Relaxed point defects in Na3AsO3S (R3c)

Each is one defect in a periodic cell, named by the atoms that it adds and removes. Nearby atoms may have rearranged, and its site needn't be the most stable one. Unless it was free, the lattice is the bulk crystal's, which may come from another functional.

One O vacancy (As8Na24O23S8, charge +2), loosely relaxed in r2SCAN:
63
Lattice="0 9.9247 3.9567 8.5951 -4.9624 3.9567 8.5951 4.9624 -3.9567" pbc="T T T"
S 8.576 5.016 -2.844
S 8.585 9.903 -0.876
S 4.327 2.474 -0.848
S 12.986 2.459 -0.821
As 8.588 4.972 -0.658
O 9.423 3.587 -0.126
O 6.989 4.928 -0.078
O 9.368 6.363 -0.063
Na 7.301 2.356 -0.015
Na 11.48 5.142 0.007
Na 6.967 7.371 0.047
Na 2.704 -0.088 0.099
Na 7.174 12.612 0.085
Na 15.914 2.531 0.367
S 8.591 -0.083 1.133
S 12.873 7.455 1.134
S 4.265 7.416 1.152
As 4.308 2.482 1.321
As 8.615 9.941 1.295
As 12.859 2.47 1.351
O 7.764 8.573 1.843
O 10.228 9.866 1.843
O 3.447 1.132 1.897
O 11.994 1.093 1.855
O 5.919 2.431 1.871
Na 10.002 2.545 1.862
O 3.558 3.916 1.863
O 12.049 3.877 1.865
Na 5.777 4.916 1.919
Na 10.019 7.445 1.897
Na 14.07 10.033 1.94
O 7.872 11.358 1.867
Na 10.417 -2.41 1.988
Na 5.537 -0.126 2.004
Na 14.166 -0.112 2.001
O 14.427 2.448 2.008
Na 1.459 2.657 2.025
Na 14.498 4.872 2.022
Na 1.424 7.011 2.022
Na 5.731 10.171 1.987
Na 10.237 12.319 2.01
S 8.537 5.137 2.936
As 8.573 0.006 3.3
As 12.911 7.436 3.307
As 4.313 7.469 3.319
O 9.285 1.472 3.83
O 13.787 6.081 3.849
Na 7.117 7.844 3.811
O 5.022 8.926 3.839
O 9.439 -1.356 3.857
O 6.971 -0.079 3.872
Na 11.51 0.15 3.914
Na 6.783 2.264 3.94
Na 3.011 4.838 3.931
Na 11.819 4.803 3.929
O 5.265 6.159 3.878
O 2.712 7.366 3.888
O 11.3 7.354 3.854
O 13.668 8.857 3.857
Na 11.301 9.864 3.92
As 8.755 4.63 4.906
O 7.625 3.716 5.705
O 10.163 4.94 5.725

One S vacancy (As8Na24O24S7, charge +2), loosely relaxed in r2SCAN:
63
Lattice="0 9.9247 3.9567 8.5951 -4.9624 3.9567 8.5951 4.9624 -3.9567" pbc="T T T"
Na 10.237 2.417 -1.882
Na 5.559 4.804 -1.878
Na 9.974 7.665 -1.889
S 4.285 2.49 -0.876
S 12.868 2.462 -0.88
S 8.622 9.939 -0.9
Na 7.27 2.21 -0.023
Na 11.616 5.196 0.003
Na 6.905 7.467 -0.031
O 9.442 6.3 0.098
O 9.296 3.503 0.154
O 6.944 5.04 0.193
As 8.568 4.95 0.583
S 8.62 -0.088 1.118
S 4.205 7.451 1.111
S 12.917 7.541 1.134
As 12.956 2.42 1.287
As 4.22 2.453 1.293
As 8.608 10.017 1.271
O 3.303 1.109 1.814
O 14.583 2.275 1.794
O 7.706 8.689 1.831
O 7.916 11.494 1.782
Na 5.54 -0.131 1.923
O 12.076 1.085 1.875
O 5.823 2.363 1.863
O 3.482 3.878 1.865
O 12.268 3.868 1.856
Na 14.513 4.852 1.943
O 10.206 9.938 1.856
Na 5.722 10.15 1.923
Na 5.601 4.893 2.035
Na 10.072 7.596 2.013
Na 10.144 2.465 2.073
S 9.004 5.159 2.913
As 8.565 -0.101 3.286
As 4.233 7.51 3.281
As 12.996 7.504 3.31
Na 15.815 7.471 3.745
Na 7.149 -2.542 3.763
O 6.939 -0.118 3.798
O 5.062 6.136 3.845
O 13.801 6.085 3.799
O 5.036 8.924 3.787
Na 2.815 9.951 3.789
O 9.344 -1.511 3.856
Na 11.461 0.132 3.934
O 9.344 1.297 3.858
Na 6.882 2.248 3.901
Na 2.971 4.904 3.926
Na 11.745 4.867 3.9
O 2.624 7.538 3.856
O 11.405 7.527 3.899
Na 7.141 7.727 3.859
O 13.875 8.862 3.856
Na 11.295 9.898 3.952
As 8.56 4.954 5.203
O 7.774 3.527 5.601
O 10.159 4.98 5.728
O 7.709 6.324 5.67
Na 9.925 2.3 5.85
Na 5.585 5.164 5.858
Na 10.241 7.445 5.86

One S vacancy (As8Na24O24S7, charge +1, atomic moments summing to 0.8 μB), loosely relaxed in r2SCAN:
63
Lattice="0 9.9247 3.9567 8.5951 -4.9624 3.9567 8.5951 4.9624 -3.9567" pbc="T T T"
S 4.313 2.492 -0.891
S 12.882 2.49 -0.896
S 8.593 9.913 -0.896
Na 7.292 2.326 -0.094
O 9.428 3.568 -0.117
O 6.966 4.957 -0.118
Na 11.543 5.152 -0.095
O 9.4 6.386 -0.121
Na 6.956 7.423 -0.091
As 8.594 4.971 0.424
S 8.601 -0.035 1.119
S 4.257 7.462 1.12
S 12.922 7.477 1.122
As 4.279 2.493 1.276
As 12.893 2.461 1.272
As 8.61 9.943 1.271
O 3.364 1.148 1.798
O 14.513 2.346 1.801
O 5.886 2.401 1.841
O 12.176 3.898 1.842
O 7.727 8.602 1.844
O 7.904 11.404 1.803
Na 5.598 -0.077 1.934
O 12.028 1.111 1.85
O 3.538 3.918 1.851
Na 14.459 4.893 1.937
O 10.212 9.867 1.853
Na 5.726 10.081 1.934
Na 14.113 -0.132 2.031
Na 10.055 2.552 1.988
Na 1.419 2.742 2.035
Na 5.776 4.909 1.986
Na 9.954 7.438 1.988
Na 10.254 12.292 2.032
S 8.597 4.969 3.12
As 8.582 -0.03 3.287
As 4.271 7.472 3.289
As 12.933 7.459 3.295
Na 7.178 -2.482 3.832
O 6.965 -0.054 3.828
O 13.757 6.064 3.828
O 11.322 7.428 3.849
Na 15.758 7.458 3.83
O 5.058 8.887 3.825
Na 2.855 9.92 3.828
O 9.392 -1.418 3.867
Na 11.475 0.191 3.942
O 9.357 1.378 3.853
Na 6.998 2.402 3.939
Na 3.018 4.86 3.944
Na 11.613 4.862 3.941
O 5.107 6.098 3.852
O 2.664 7.471 3.866
Na 7.172 7.633 3.94
O 13.742 8.851 3.862
Na 11.288 9.846 3.939
As 8.597 4.969 5.341
Na 9.9 2.329 5.914
O 7.809 3.557 5.872
O 10.214 4.997 5.876
Na 5.665 5.155 5.911
O 7.773 6.361 5.874
Na 10.229 7.421 5.911

One Na vacancy (As8Na23O24S8, charge -1), loosely relaxed in r2SCAN:
63
Lattice="0 9.9247 3.9567 8.5951 -4.9624 3.9567 8.5951 4.9624 -3.9567" pbc="T T T"
S 8.598 4.906 -2.853
S 4.286 2.482 -0.856
S 8.61 9.936 -0.851
S 12.826 2.523 -0.831
As 8.579 4.931 -0.689
O 9.418 3.569 -0.107
O 6.97 4.889 -0.127
O 9.336 6.357 -0.14
Na 7.296 2.351 0.01
Na 11.469 5.131 -0.022
Na 6.998 7.346 -0.022
S 4.336 7.418 1.148
S 12.87 7.415 1.114
S 8.544 0.015 1.154
As 4.271 2.479 1.318
As 12.864 2.494 1.339
As 8.597 9.909 1.314
Na 14.205 -0.051 1.927
O 3.433 1.1 1.856
O 12 1.114 1.855
O 5.881 2.433 1.867
Na 1.253 2.631 1.869
Na 9.989 2.635 1.949
O 3.518 3.899 1.877
O 12.067 3.906 1.87
O 7.751 8.535 1.857
O 10.2 9.865 1.883
O 7.823 11.32 1.872
Na 5.61 -0.159 2.037
O 14.425 2.442 1.977
Na 14.55 4.836 1.965
Na 5.913 4.88 1.983
Na 9.882 7.288 1.959
Na 5.689 10.126 1.974
Na 10.19 12.337 1.975
S 8.627 4.895 3.031
As 8.595 0.033 3.334
As 4.316 7.432 3.319
As 12.892 7.452 3.282
O 9.55 -1.265 3.843
O 9.367 1.472 3.839
O 13.754 6.087 3.833
O 11.287 7.396 3.85
O 13.658 8.872 3.823
O 6.999 0.084 3.898
Na 11.471 0.185 3.938
Na 6.979 2.441 3.947
Na 11.64 4.827 3.923
O 5.175 6.076 3.887
O 2.7 7.373 3.851
Na 15.789 7.629 3.929
O 5.057 8.869 3.855
Na 2.688 9.844 3.929
Na 3.048 4.815 3.985
Na 7.203 7.679 3.955
Na 11.253 9.848 3.975
As 8.647 4.934 5.195
O 7.96 6.401 5.676
O 7.757 3.613 5.803
O 10.253 4.84 5.763
Na 9.888 2.357 5.921
Na 10.127 7.381 5.967
Na 5.866 5.397 6.132

One As vacancy (As7Na24O24S8, charge -5), loosely relaxed in r2SCAN:
63
Lattice="0 9.9247 3.9567 8.5951 -4.9624 3.9567 8.5951 4.9624 -3.9567" pbc="T T T"
S 8.599 4.966 -2.936
Na 9.959 2.66 -2.103
Na 5.929 4.932 -2.104
Na 9.901 7.296 -2.097
S 4.164 2.312 -0.884
S 13.109 2.443 -0.894
S 8.508 10.132 -0.894
Na 7.673 3.19 -0.168
Na 10.595 5.052 -0.173
Na 7.525 6.657 -0.17
Na 10.764 0.819 -0.079
Na 3.944 5.157 -0.078
Na 11.097 8.901 -0.076
O 9.894 2.912 0.062
O 6.182 4.873 0.061
O 9.728 7.111 0.063
S 8.499 -0.166 1.21
S 13.09 7.432 1.21
S 4.199 7.612 1.208
As 4.296 2.381 1.284
As 12.978 2.526 1.274
As 8.51 9.976 1.272
O 3.426 1.023 1.828
O 12.111 1.17 1.833
O 14.59 2.452 1.817
O 3.56 3.815 1.835
O 10.119 9.907 1.828
O 7.766 11.406 1.818
O 5.867 2.256 1.924
O 12.302 3.947 1.921
O 7.623 8.676 1.919
Na 5.518 -0.126 2.096
Na 14.527 4.837 2.092
Na 5.731 10.174 2.099
Na 10.157 2.633 2.161
Na 5.809 4.768 2.163
Na 9.815 7.474 2.164
S 8.6 4.956 3.001
As 8.597 -0.075 3.365
As 4.234 7.48 3.363
As 12.954 7.483 3.365
Na 7.371 -2.785 3.927
O 9.362 -1.487 3.897
O 6.991 -0.026 3.938
O 9.354 1.357 3.883
Na 7.02 2.323 3.914
Na 11.664 4.91 3.902
O 5.086 6.101 3.877
O 13.702 6.066 3.947
O 11.332 7.447 3.876
O 2.629 7.536 3.895
Na 7.098 7.653 3.909
Na 15.918 7.78 3.93
O 5.087 8.841 3.939
O 13.801 8.847 3.894
Na 2.497 9.899 3.93
As 8.597 4.964 5.168
O 7.761 3.582 5.691
O 10.213 4.936 5.689
O 7.813 6.381 5.682
Na 9.954 2.336 5.907
Na 5.649 5.095 5.9
Na 10.193 7.452 5.905

One As vacancy (As7Na24O24S8, charge -4, atomic moments summing to 0.8 μB), loosely relaxed in r2SCAN:
63
Lattice="0 9.9247 3.9567 8.5951 -4.9624 3.9567 8.5951 4.9624 -3.9567" pbc="T T T"
S 8.597 4.962 -2.822
S 4.197 2.344 -0.878
S 13.06 2.456 -0.882
S 8.523 10.086 -0.882
Na 7.66 3.164 -0.192
Na 10.624 5.063 -0.201
Na 7.503 6.682 -0.192
Na 10.795 0.757 -0.076
Na 3.871 5.155 -0.075
Na 11.131 8.95 -0.072
O 9.891 2.927 0.048
O 6.187 4.872 0.049
O 9.717 7.103 0.045
S 8.492 -0.138 1.195
S 13.074 7.421 1.199
S 4.226 7.601 1.195
As 4.295 2.398 1.289
As 12.965 2.516 1.285
As 8.526 9.97 1.284
Na 14.476 -0.057 1.832
O 3.415 1.05 1.844
O 12.089 1.161 1.839
Na 1.306 2.387 1.83
O 14.573 2.428 1.84
O 3.559 3.835 1.839
O 10.138 9.891 1.834
O 7.797 11.405 1.841
Na 10.007 12.559 1.829
O 5.875 2.3 1.915
O 12.263 3.934 1.911
O 7.652 8.65 1.912
Na 5.519 -0.115 2.091
Na 14.522 4.837 2.09
Na 5.738 10.165 2.091
Na 10.142 2.609 2.175
Na 5.791 4.798 2.174
Na 9.846 7.471 2.169
S 8.6 4.954 3.003
As 8.586 -0.084 3.353
As 4.233 7.492 3.353
As 12.967 7.48 3.356
Na 7.369 -2.801 3.935
O 9.353 -1.501 3.871
O 6.982 -0.044 3.933
O 9.341 1.347 3.885
Na 7.022 2.314 3.929
Na 11.674 4.914 3.923
O 5.091 6.12 3.883
O 13.722 6.067 3.941
O 11.347 7.433 3.878
O 2.623 7.546 3.873
Na 7.093 7.656 3.929
Na 15.934 7.783 3.936
O 13.818 8.848 3.875
O 5.075 8.859 3.933
Na 2.485 9.909 3.935
As 8.598 4.964 5.176
O 7.769 3.578 5.703
O 10.213 4.944 5.701
O 7.806 6.374 5.697
Na 9.954 2.322 5.893
Na 5.636 5.106 5.893
Na 10.206 7.458 5.891

One interstitial O atom (As8Na24O25S8, charge -2), loosely relaxed in r2SCAN:
65
Lattice="0 9.9247 3.9567 8.5951 -4.9624 3.9567 8.5951 4.9624 -3.9567" pbc="T T T"
S 8.673 5.003 -2.872
S 8.679 9.939 -0.896
S 12.91 2.413 -0.843
As 8.593 4.985 -0.704
S 4.375 2.557 -0.594
O 9.301 6.426 -0.154
O 9.455 3.639 -0.122
O 6.988 4.911 -0.143
Na 7.233 2.405 -0.001
Na 7.024 7.44 -0.029
Na 2.899 5.066 0.055
Na 11.502 5.266 0.094
Na 11.668 9.776 0.11
S 8.595 0.114 1.088
S 4.368 7.334 1.121
S 12.749 7.441 1.18
As 12.866 2.429 1.327
As 8.605 10.055 1.273
As 4.355 2.545 1.545
Na 14.466 4.85 1.816
Na 9.974 7.446 1.81
O 7.8 8.655 1.819
O 10.197 10.117 1.849
Na 5.683 10.204 1.757
O 7.797 11.448 1.82
Na 5.582 -0.143 1.943
O 12.029 1.069 1.907
O 14.483 2.407 1.869
O 12.071 3.829 1.867
Na 10.25 12.465 1.927
Na 14.1 -0.183 2.04
O 3.538 1.1 1.966
Na 1.45 2.678 1.963
Na 9.928 2.663 1.955
O 3.487 3.926 2.037
Na 5.984 4.909 2.042
Na 14.134 9.828 2.048
O 5.98 2.526 2.065
S 8.626 5.021 3.07
As 8.625 -0.002 3.246
As 4.364 7.447 3.292
O 14.203 6.186 3.444
O 11.099 7.709 3.635
As 12.797 7.21 3.733
O 9.507 -1.365 3.766
O 7.017 -0.148 3.793
O 2.753 7.487 3.83
O 5.157 8.871 3.786
Na 2.893 10.013 3.754
Na 7.314 -2.624 3.914
O 9.348 1.407 3.874
O 5.177 6.087 3.906
Na 7.317 7.705 3.903
Na 15.719 7.742 3.9
Na 11.349 9.876 3.857
Na 11.492 4.615 3.99
O 13.572 8.743 4.075
Na 6.753 2.274 4.172
O 12.401 6.26 5.136
As 8.507 4.977 5.241
O 7.581 3.653 5.763
O 7.827 6.428 5.797
Na 10.435 7.289 5.786
O 10.067 4.753 5.861
Na 9.838 2.377 5.981

One interstitial O atom (As8Na24O25S8, charge -1, atomic moments summing to 0.9 μB), loosely relaxed in r2SCAN:
65
Lattice="0 9.9247 3.9567 8.5951 -4.9624 3.9567 8.5951 4.9624 -3.9567" pbc="T T T"
S 8.667 5.009 -2.855
S 8.651 9.954 -0.891
S 12.899 2.432 -0.849
As 8.592 4.986 -0.688
S 4.344 2.501 -0.643
O 9.473 3.645 -0.121
O 6.984 4.886 -0.141
O 9.294 6.432 -0.134
Na 7.243 2.415 0.012
Na 7.003 7.405 -0.009
Na 2.883 5.097 0.056
Na 11.477 5.214 0.092
Na 11.627 9.79 0.078
S 8.579 0.112 1.089
S 4.356 7.339 1.14
S 12.759 7.433 1.212
As 12.883 2.423 1.323
As 8.581 10.036 1.278
As 4.313 2.505 1.49
Na 14.534 4.794 1.84
O 7.759 8.645 1.826
O 10.178 10.059 1.844
O 7.788 11.437 1.833
O 12.024 1.077 1.903
O 14.501 2.386 1.862
Na 9.949 2.643 1.934
O 12.12 3.842 1.865
Na 9.891 7.423 1.889
Na 5.716 10.151 1.936
Na 14.107 -0.177 2.023
Na 5.574 -0.147 1.968
O 3.511 1.08 1.982
O 5.929 2.517 2.031
Na 1.396 2.705 1.963
O 3.469 3.889 2.008
Na 5.976 4.903 2.029
Na 14.213 9.956 2.024
Na 10.232 12.415 1.956
S 8.632 4.999 3.076
As 8.617 0.015 3.25
As 4.343 7.422 3.313
O 14.214 6.227 3.431
As 12.799 7.356 3.512
O 11.097 7.725 3.709
O 9.502 -1.347 3.765
O 7.009 -0.124 3.797
O 2.729 7.447 3.847
O 5.128 8.842 3.828
Na 7.326 -2.614 3.909
O 9.334 1.433 3.866
O 5.16 6.054 3.906
Na 7.286 7.707 3.928
Na 15.765 7.778 3.938
Na 2.801 9.919 3.907
Na 11.3 9.927 3.879
Na 11.489 4.571 3.951
O 13.598 8.812 3.983
Na 6.845 2.327 4.113
O 12.627 6.223 4.88
As 8.556 4.991 5.25
O 7.633 3.667 5.787
O 7.86 6.441 5.792
Na 10.396 7.315 5.843
O 10.137 4.818 5.85
Na 9.85 2.385 5.975

One interstitial S atom (As8Na24O24S9, charge -2), loosely relaxed in r2SCAN:
65
Lattice="0 9.9247 3.9567 8.5951 -4.9624 3.9567 8.5951 4.9624 -3.9567" pbc="T T T"
S 8.535 4.972 -2.742
Na 5.498 4.88 -1.792
S 4.332 2.45 -1.004
S 12.812 2.464 -0.798
S 8.629 9.845 -0.848
As 8.484 4.975 -0.579
Na 11.266 4.854 -0.344
Na 7.293 2.253 -0.059
O 9.303 3.562 -0.068
O 6.893 4.968 0.012
O 9.295 6.368 -0.045
Na 15.853 2.326 0.067
Na 6.869 7.343 0.121
Na 7.143 12.612 0.153
S 12.98 6.362 0.667
S 8.669 -0.046 1.093
As 4.255 2.457 1.14
S 4.192 7.51 1.185
As 8.598 9.836 1.333
As 12.808 2.482 1.383
O 3.558 3.943 1.608
O 3.246 1.176 1.654
O 5.868 2.241 1.665
O 11.998 1.087 1.914
O 14.421 2.471 1.946
O 11.958 3.829 1.947
Na 10.421 7.246 1.87
O 7.593 8.592 1.896
O 10.207 9.694 1.863
O 7.991 11.327 1.888
Na 1.446 2.622 1.989
Na 9.914 2.681 2.038
Na 10.158 12.237 2.027
Na 5.721 10.117 2.079
Na 5.424 -0.018 2.195
Na 5.835 4.705 2.17
Na 14.551 4.879 2.211
Na 14.257 10.068 2.196
S 8.561 4.955 3.166
As 8.644 -0.115 3.254
As 4.292 7.524 3.354
As 13.065 7.501 3.351
O 9.547 -1.445 3.81
O 7.06 -0.255 3.829
O 9.331 1.337 3.849
Na 2.813 5.006 3.776
Na 11.459 0.211 3.895
O 5.218 6.213 3.879
O 2.673 7.405 3.914
O 4.989 8.961 3.932
Na 2.624 9.852 3.884
Na 7.036 2.255 4.028
Na 11.7 5.026 3.992
O 11.381 7.371 3.984
Na 7.225 7.584 3.997
Na 11.401 9.699 4.017
O 13.868 6.076 4.095
O 13.766 8.922 4.204
S 4.702 3.403 4.335
As 8.568 4.904 5.334
O 10.192 4.925 5.847
Na 9.902 2.349 5.925
O 7.866 3.476 5.928
O 7.762 6.289 5.918
Na 10.292 7.316 5.913

One interstitial S atom (As8Na24O24S9, charge -1, atomic moments summing to 0.7 μB), loosely relaxed in r2SCAN:
65
Lattice="0 9.9247 3.9567 8.5951 -4.9624 3.9567 8.5951 4.9624 -3.9567" pbc="T T T"
S 8.527 4.945 -2.777
Na 5.527 4.819 -1.877
S 4.298 2.429 -0.956
S 12.838 2.496 -0.819
S 8.608 9.856 -0.841
As 8.5 4.944 -0.612
Na 11.325 4.892 -0.202
O 9.345 3.553 -0.089
O 9.286 6.349 -0.067
Na 7.283 2.28 -0.034
O 6.905 4.904 -0.025
Na 15.918 2.357 0.081
Na 6.879 7.314 0.107
Na 7.19 12.569 0.07
S 12.887 6.593 0.935
S 8.644 -0.055 1.111
As 4.256 2.452 1.202
S 4.216 7.479 1.157
As 8.587 9.843 1.337
As 12.841 2.468 1.356
O 5.868 2.267 1.731
O 3.533 3.924 1.659
O 3.309 1.15 1.773
O 12.038 1.061 1.87
O 14.451 2.446 1.919
O 12.002 3.832 1.917
O 7.652 8.542 1.902
O 10.197 9.724 1.872
O 7.927 11.313 1.887
Na 1.431 2.612 2.003
Na 9.935 2.669 2.006
Na 10.065 7.24 1.978
Na 10.158 12.258 2.011
Na 5.505 -0.066 2.076
Na 5.847 4.755 2.135
Na 14.593 4.827 2.101
Na 5.718 10.102 2.054
Na 14.309 10.208 2.229
S 8.588 4.943 3.174
As 8.623 -0.079 3.278
As 4.308 7.521 3.328
As 12.986 7.395 3.38
O 9.489 -1.431 3.843
O 7.025 -0.168 3.846
O 9.348 1.361 3.84
Na 2.769 5.005 3.77
Na 11.479 0.18 3.879
O 5.282 6.248 3.858
O 11.332 7.335 3.944
O 2.695 7.38 3.895
O 4.977 8.977 3.896
Na 11.369 9.732 3.949
Na 2.642 9.853 3.936
Na 7.055 2.343 3.973
Na 11.629 4.896 3.999
O 13.81 6.008 4.033
Na 7.218 7.587 4.017
O 13.732 8.837 4.061
S 4.757 3.572 4.449
As 8.602 4.905 5.347
Na 9.923 2.331 5.918
O 7.893 3.476 5.926
O 10.224 4.932 5.861
O 7.807 6.3 5.926
Na 10.253 7.325 5.938

One interstitial As atom (As9Na24O24S8, charge +5), loosely relaxed in r2SCAN:
65
Lattice="0 9.9247 3.9567 8.5951 -4.9624 3.9567 8.5951 4.9624 -3.9567" pbc="T T T"
S 8.398 5.022 -2.88
Na 9.852 7.654 -1.975
S 4.295 2.257 -1.139
S 12.899 2.511 -0.867
S 8.54 9.839 -0.792
As 8.506 4.992 -0.717
O 9.419 3.645 -0.216
O 6.913 4.85 -0.119
O 9.249 6.4 -0.132
Na 7.384 2.46 -0.018
Na 11.349 5.055 0.02
Na 7.061 7.446 -0.003
Na 7.391 12.543 0.132
Na 2.361 -0.105 0.301
S 8.515 -0.019 1.139
S 12.926 7.287 1.099
S 4.339 8.554 1.212
As 12.926 2.525 1.302
Na 9.927 2.305 1.442
As 4.236 2.395 1.356
As 8.717 9.829 1.365
O 3.687 3.962 1.589
O 5.861 2.245 1.721
O 12.173 3.948 1.849
O 10.351 9.686 1.829
Na 14.233 0.009 1.898
O 3.229 1.202 1.924
O 12.023 1.184 1.868
O 14.512 2.441 1.895
Na 5.963 4.831 1.906
Na 9.827 7.195 1.909
Na 9.902 -2.259 1.972
Na 14.536 4.821 2.035
O 7.832 8.51 1.991
O 8.056 11.288 1.959
Na 10.195 12.308 1.981
Na 1.139 6.972 2.074
Na 5.615 -0.117 2.24
Na 6.306 10.07 2.778
S 8.66 4.937 3.139
As 12.932 7.438 3.173
As 8.616 0.112 3.323
O 5.11 6.305 3.439
As 4.204 7.718 3.423
Na 10.852 3.326 3.513
O 9.476 1.537 3.746
Na 11.461 0.1 3.761
Na 3.023 4.864 3.848
O 2.585 7.467 3.778
O 13.459 8.888 3.794
O 9.48 -1.237 3.894
Na 11.348 10.026 3.862
Na 7.341 -2.487 4.034
O 7.059 0.15 3.984
Na 7.13 2.498 4.016
O 11.408 6.899 4.039
Na 7.201 7.525 3.955
O 13.661 6.104 4.082
O 4.932 9.006 4.197
As 12.159 5.737 5.244
As 8.721 5.038 5.263
O 10.494 5.294 5.865
O 7.934 6.399 5.857
O 8.159 3.621 5.962
Na 5.763 5.315 6.063

One interstitial As atom (As9Na24O24S8, charge +3), loosely relaxed in r2SCAN:
65
Lattice="0 9.9247 3.9567 8.5951 -4.9624 3.9567 8.5951 4.9624 -3.9567" pbc="T T T"
S 8.715 5.015 -2.768
Na 5.724 4.672 -1.867
S 4.186 2.533 -0.907
S 8.654 9.877 -0.867
S 12.908 2.537 -0.843
As 8.767 4.917 -0.61
O 9.654 3.564 -0.084
O 7.157 4.824 -0.054
Na 7.402 2.395 -0.008
Na 11.622 5.223 -0.037
O 9.495 6.346 -0.033
Na 15.905 2.34 0.062
Na 7.331 7.196 0.076
Na 7.392 12.842 0.108
S 4.125 7.56 0.937
S 8.469 -0.051 1.103
As 12.91 2.314 1.244
S 12.894 7.418 1.182
As 4.271 2.518 1.257
As 8.554 9.941 1.299
O 5.901 2.462 1.737
Na 15.379 6.168 1.657
O 11.79 1.203 1.8
O 3.548 3.95 1.832
O 7.599 8.634 1.841
O 7.852 11.404 1.823
Na 5.588 -0.042 1.936
O 3.466 1.146 1.853
Na 5.879 4.893 1.865
O 10.154 9.827 1.87
Na 10.229 12.314 1.941
O 14.433 2.094 1.963
Na 1.432 2.632 1.955
Na 9.894 2.58 1.968
Na 9.863 7.386 1.978
Na 14.151 10.048 1.965
O 12.519 3.897 2.109
Na 5.784 10.328 2.259
S 8.552 5.029 3.14
As 8.491 -0.045 3.274
As 13.875 4.045 3.322
As 12.816 7.368 3.311
As 4.275 7.499 3.262
Na 7.144 2.676 3.525
O 5.164 6.13 3.673
O 2.662 7.343 3.725
O 9.394 -1.368 3.839
O 6.889 -0.13 3.837
O 9.184 1.418 3.823
O 4.98 8.917 3.821
Na 11.363 0.078 3.879
Na 2.936 4.844 3.873
O 13.459 5.762 3.909
O 11.234 7.38 3.89
Na 7.155 7.588 3.977
O 13.777 8.575 3.975
Na 11.017 9.797 4.002
Na 2.654 9.9 3.964
Na 11.158 5.015 4.069
As 8.424 4.903 5.325
O 7.613 3.453 5.746
Na 9.822 2.348 5.869
O 7.587 6.259 5.9
O 10.003 4.871 5.952
Na 10.094 7.315 6.014

One interstitial As atom (As9Na24O24S8, charge +4, atomic moments summing to 0.7 μB), loosely relaxed in r2SCAN:
65
Lattice="0 9.9247 3.9567 8.5951 -4.9624 3.9567 8.5951 4.9624 -3.9567" pbc="T T T"
S 8.466 5.03 -2.881
S 4.234 2.427 -1.062
S 12.884 2.573 -0.84
S 8.593 9.826 -0.794
As 8.539 4.987 -0.714
O 9.423 3.624 -0.209
O 6.939 4.884 -0.126
O 9.304 6.384 -0.128
Na 11.35 0.077 -0.047
Na 7.362 2.429 -0.041
Na 11.387 5.068 -0.001
Na 7.076 7.422 -0.004
Na 7.364 12.568 0.119
Na 2.481 -0.169 0.272
S 12.88 7.319 1.104
S 8.55 -0.013 1.153
S 4.373 7.878 1.174
As 4.268 2.451 1.303
As 12.906 2.553 1.334
As 8.73 9.836 1.367
Na 9.918 2.346 1.502
O 5.887 2.326 1.742
O 3.666 3.983 1.668
Na 14.242 0.023 1.895
O 3.314 1.199 1.875
O 12.027 1.188 1.869
O 14.501 2.469 1.905
O 12.137 3.96 1.904
Na 5.947 4.877 1.932
Na 9.844 7.186 1.935
O 10.352 9.716 1.871
O 8.032 11.287 1.936
Na 9.914 -2.282 2.046
Na 1.332 2.681 1.981
Na 14.55 4.856 2.042
O 7.846 8.509 1.976
Na 10.212 12.291 1.987
Na 5.616 -0.087 2.121
Na 1.135 7.05 2.106
Na 6.162 10.035 2.455
S 8.574 4.97 3.128
As 12.992 7.459 3.183
As 8.61 0.137 3.337
As 4.251 7.556 3.384
Na 10.802 3.444 3.611
O 5.148 6.164 3.73
O 9.448 1.573 3.765
O 2.628 7.386 3.812
O 13.49 8.936 3.776
O 9.47 -1.202 3.935
Na 11.478 0.207 3.852
Na 3.035 4.829 3.888
Na 7.326 -2.474 4.042
O 7.032 0.153 3.952
Na 7.04 2.512 3.956
O 13.8 6.16 4.017
Na 7.194 7.591 3.975
O 4.939 8.961 4.02
O 11.459 6.957 4.064
As 12.143 5.706 5.218
As 8.635 5.044 5.264
O 10.386 5.173 5.775
O 8.026 3.625 5.93
O 7.892 6.429 5.871
Na 5.681 5.371 5.973

One interstitial As atom (As9Na24O24S8, charge +2, atomic moments summing to 0.6 μB), loosely relaxed in r2SCAN:
65
Lattice="0 9.9247 3.9567 8.5951 -4.9624 3.9567 8.5951 4.9624 -3.9567" pbc="T T T"
S 8.655 5.004 -2.754
Na 5.62 4.736 -1.891
S 4.236 2.466 -0.897
S 12.798 2.494 -0.853
S 8.633 9.872 -0.819
As 8.65 4.948 -0.586
Na 7.269 2.377 -0.048
O 9.519 3.589 -0.041
O 7.034 4.858 -0.05
Na 11.532 5.203 -0.006
O 9.381 6.376 -0.02
Na 7.334 12.798 0.123
Na 7.048 7.245 0.151
S 8.528 0.002 1.059
S 4.212 7.417 1.149
S 12.971 7.417 1.126
As 12.877 2.342 1.248
As 4.238 2.475 1.271
As 8.555 9.918 1.355
O 14.455 2.163 1.848
O 5.86 2.438 1.781
O 3.494 3.893 1.848
O 7.797 11.359 1.85
O 3.424 1.109 1.868
O 11.844 1.165 1.863
Na 5.747 4.941 1.886
O 7.68 8.578 1.924
O 10.166 9.853 1.895
Na 5.527 -0.107 1.953
Na 1.381 2.63 1.977
Na 9.91 2.572 1.966
O 12.431 3.904 2.035
Na 9.811 7.367 2.008
Na 14.217 10.092 1.982
Na 10.16 12.325 2
Na 5.684 10.074 2.124
As 14.121 4.441 2.777
S 8.646 5.045 3.147
As 8.515 -0.061 3.213
As 4.243 7.391 3.331
As 12.838 7.426 3.257
Na 7.169 2.829 3.442
O 9.471 -1.34 3.797
O 6.919 -0.25 3.762
O 9.091 1.431 3.848
O 5.111 6.02 3.845
O 11.255 7.406 3.836
Na 2.96 4.808 3.948
O 13.495 5.862 3.854
O 2.635 7.322 3.881
O 13.75 8.681 3.921
O 4.991 8.806 3.899
Na 7.33 -2.63 3.993
Na 11.389 0.14 3.962
Na 7.127 7.602 4.012
Na 2.663 9.804 4.017
Na 11.115 9.821 3.986
Na 11.369 4.859 4.094
As 8.523 4.936 5.326
Na 7.095 1.334 5.378
O 7.694 3.502 5.76
Na 9.942 2.368 5.924
O 10.104 4.882 5.947
O 7.698 6.301 5.894
Na 10.19 7.325 5.978
